Relaxed structures: I-42d CuAlTe2(110) on R-3m KSmS2(10-14)

2 cells of CuAlTe2(110) on 3 of KSmS2(10-14), with [1-10] along [20-2-1]; the film is strained by +3.2% and +2.2% in the plane and −1.9% along its normal. The learned potential PET-MAD placed the film on the substrate, for up to three pairs of terminations. DFT then relaxed up to 6 Å on each side of the interface, with the rest of the substrate held and the rest of the film rigid, and the same atoms of each slab alone.

The interface (18 Al, 18 Cu, 21 K, 42 S, 21 Sm and 36 Te atoms), relaxed in r2SCAN+rVV10:
156
Lattice="0 8.6984 0 -12.343 0 0 0 0 51.2" pbc="T T F"
S -10.284 8.332 6.839
S -6.17 8.332 6.839
S -2.055 8.332 6.839
K -12.339 5.795 6.862
K -8.225 5.795 6.862
K -4.11 5.795 6.862
Sm -8.228 1.358 7.211
Sm -4.114 1.358 7.211
Sm 0 1.358 7.211
S -10.286 3.274 7.186
S -6.172 3.274 7.186
S -2.057 3.274 7.186
S -8.229 1.486 9.843
S -4.115 1.486 9.843
S -0.001 1.486 9.843
Sm -10.287 3.388 9.926
Sm -6.172 3.388 9.926
Sm -2.058 3.388 9.926
K -10.286 7.685 9.916
K -6.172 7.685 9.916
K -2.057 7.685 9.916
S -8.23 5.24 10.107
S -4.116 5.24 10.107
S -0.002 5.24 10.107
S -10.286 3.343 12.689
S -6.172 3.343 12.689
S -2.057 3.343 12.689
K -8.229 0.914 12.855
K -4.114 0.914 12.855
K 0 0.914 12.855
Sm -8.229 5.263 12.855
Sm -4.114 5.263 12.855
Sm 0 5.263 12.855
S -10.286 7.184 13.021
S -6.172 7.184 13.021
S -2.057 7.184 13.021
S -8.229 5.289 15.674
S -4.114 5.289 15.674
S 0 5.289 15.674
K -10.286 2.86 15.84
K -6.172 2.86 15.84
K -2.057 2.86 15.84
Sm -10.286 7.209 15.84
Sm -6.172 7.209 15.84
Sm -2.057 7.209 15.84
S -8.229 0.431 16.006
S -4.114 0.431 16.006
S 0 0.431 16.006
S -10.286 7.235 18.659
S -6.172 7.235 18.659
S -2.057 7.235 18.659
Sm -8.229 0.457 18.825
Sm -4.114 0.457 18.825
Sm 0 0.457 18.825
K -8.229 4.806 18.825
K -4.114 4.806 18.825
K 0 4.806 18.825
S -10.286 2.377 18.99
S -6.172 2.377 18.99
S -2.057 2.377 18.99
S -4.117 0.444 21.64
S -8.204 0.453 21.627
S -0.028 0.453 21.597
K -10.25 6.726 21.705
Sm -10.269 2.331 21.782
Sm -6.179 2.324 21.793
Sm -2.075 2.401 21.814
K -6.211 6.732 21.831
K -2.043 6.71 21.799
S -0.008 4.282 21.893
S -8.177 4.248 21.951
S -4.168 4.286 22.083
S -10.213 2.351 24.511
S -2.065 2.445 24.577
S -10.314 6.166 24.629
K -0.011 8.687 24.604
Sm -12.214 4.23 24.652
Sm -8.338 4.408 24.676
K -3.951 8.618 24.708
Sm -4.105 4.33 24.926
S -6.242 6.193 24.873
S -6.289 2.312 24.98
S -1.869 6.127 25.541
K -8.458 8.538 25.488
Cu -6.311 6.077 27.164
Al -6.139 2.081 27.337
Al -0.677 6.35 27.536
Te -11.345 8.348 27.607
Te -11.565 4.063 27.718
Te -5.085 8.4 27.712
Te -4.764 4.149 27.89
Cu -0.213 1.75 28.117
Te -8.148 1.869 29.266
Te -8.101 6.244 29.298
Al -9.642 4.073 29.539
Cu -9.6 8.371 29.506
Te -2.096 1.958 29.744
Te -2.034 6.289 29.791
Al -3.553 8.449 29.815
Cu -3.393 4.151 30.022
Cu -6.742 1.865 31.514
Al -6.665 6.243 31.609
Te -11.155 8.395 31.615
Al -0.35 1.885 31.722
Te -11.185 4.107 31.716
Cu -0.311 6.269 31.724
Te -5.219 4.009 31.767
Te -5.21 8.464 31.826
Te -8.159 1.928 33.732
Te -1.987 6.277 33.732
Te -1.998 1.862 33.815
Cu -9.66 4.066 33.776
Al -3.499 4.073 33.773
Te -8.169 6.212 33.815
Al -9.671 8.422 33.773
Cu -3.488 8.415 33.776
Te -11.253 4.037 35.821
Te -5.082 8.386 35.821
Al -6.585 1.898 35.863
Cu -0.402 1.893 35.855
Te -5.074 4.103 35.904
Cu -6.574 6.242 35.855
Al -0.414 6.247 35.863
Te -11.246 8.452 35.904
Te -1.987 1.928 37.906
Al -9.671 4.073 37.947
Te -8.159 6.277 37.906
Al -3.499 8.422 37.947
Te -8.169 1.862 37.989
Cu -3.488 4.066 37.95
Te -1.998 6.212 37.989
Cu -9.66 8.415 37.95
Al -0.431 1.873 40.038
Te -5.073 4.047 39.983
Te -11.298 4.098 40.042
Al -6.603 6.222 40.038
Te -11.245 8.396 39.983
Te -5.126 8.447 40.042
Cu -6.596 1.92 40.121
Cu -0.425 6.269 40.121
Te -2.043 1.869 42.125
Te -8.285 2.044 42.092
Al -3.468 4.119 42.103
Te -8.214 6.218 42.125
Te -2.113 6.393 42.092
Al -9.639 8.468 42.103
Cu -9.949 4.232 42.252
Cu -3.777 8.581 42.252
Al -6.065 1.749 43.414
Al -12.236 6.099 43.414
Cu -12.274 1.942 43.534
Cu -6.103 6.291 43.534
Te -5.017 4.028 44.196
Te -11.189 8.377 44.196
Te -11.22 4.04 44.467
Te -5.049 8.389 44.467

The strained slab of I-42d CuAlTe2(110) alone (18 Al, 18 Cu and 36 Te atoms), relaxed in r2SCAN+rVV10:
72
Lattice="0 8.6984 0 -12.343 0 0 0 0 30.24" pbc="T T F"
Te -5.04 4.115 6.528
Te -11.213 8.456 6.536
Te -11.218 4.086 6.774
Te -5.045 8.441 6.774
Cu -12.31 1.84 7.421
Cu -6.138 6.195 7.418
Al -6.064 2.044 7.564
Al -12.247 6.383 7.56
Cu -3.769 3.901 8.735
Cu -9.928 8.263 8.739
Te -2.058 1.911 8.849
Te -8.228 6.263 8.848
Te -8.284 1.744 8.888
Al -9.665 4.016 8.877
Te -2.119 6.087 8.891
Al -3.494 8.361 8.878
Cu -6.617 1.843 10.878
Te -5.137 4.013 10.931
Cu -0.446 6.194 10.877
Te -11.307 8.364 10.93
Al -0.451 1.892 10.952
Te -11.257 4.077 11.01
Al -6.623 6.241 10.952
Te -5.085 8.425 11.01
Te -8.173 1.892 13
Cu -9.674 4.03 13.045
Al -3.514 4.037 13.041
Te -2.001 6.241 13
Al -9.685 8.387 13.041
Cu -3.502 8.38 13.045
Te -2.012 1.827 13.083
Te -8.184 6.176 13.083
Al -6.599 1.862 15.131
Cu -0.416 1.857 15.124
Te -11.267 4.001 15.089
Cu -6.588 6.206 15.124
Al -0.428 6.211 15.131
Te -5.096 8.35 15.089
Te -5.088 4.067 15.172
Te -11.26 8.416 15.172
Te -2.001 1.892 17.174
Al -9.685 4.037 17.215
Cu -3.502 4.03 17.218
Te -8.173 6.241 17.174
Cu -9.674 8.38 17.218
Al -3.514 8.387 17.215
Te -8.184 1.827 17.257
Te -2.012 6.176 17.257
Al -0.446 1.837 19.306
Te -5.087 4.011 19.251
Te -11.312 4.063 19.311
Al -6.617 6.187 19.306
Te -11.259 8.36 19.251
Te -5.14 8.412 19.311
Cu -6.61 1.884 19.389
Cu -0.439 6.233 19.389
Te -2.057 1.833 21.393
Te -8.299 2.008 21.36
Al -3.482 4.083 21.371
Te -8.228 6.182 21.393
Te -2.127 6.357 21.36
Al -9.653 8.432 21.371
Cu -9.963 4.196 21.52
Cu -3.791 8.545 21.52
Al -6.079 1.714 22.682
Al -12.251 6.063 22.682
Cu -12.288 1.906 22.802
Cu -6.117 6.255 22.802
Te -5.031 3.992 23.464
Te -11.203 8.341 23.464
Te -11.234 4.004 23.735
Te -5.063 8.354 23.735
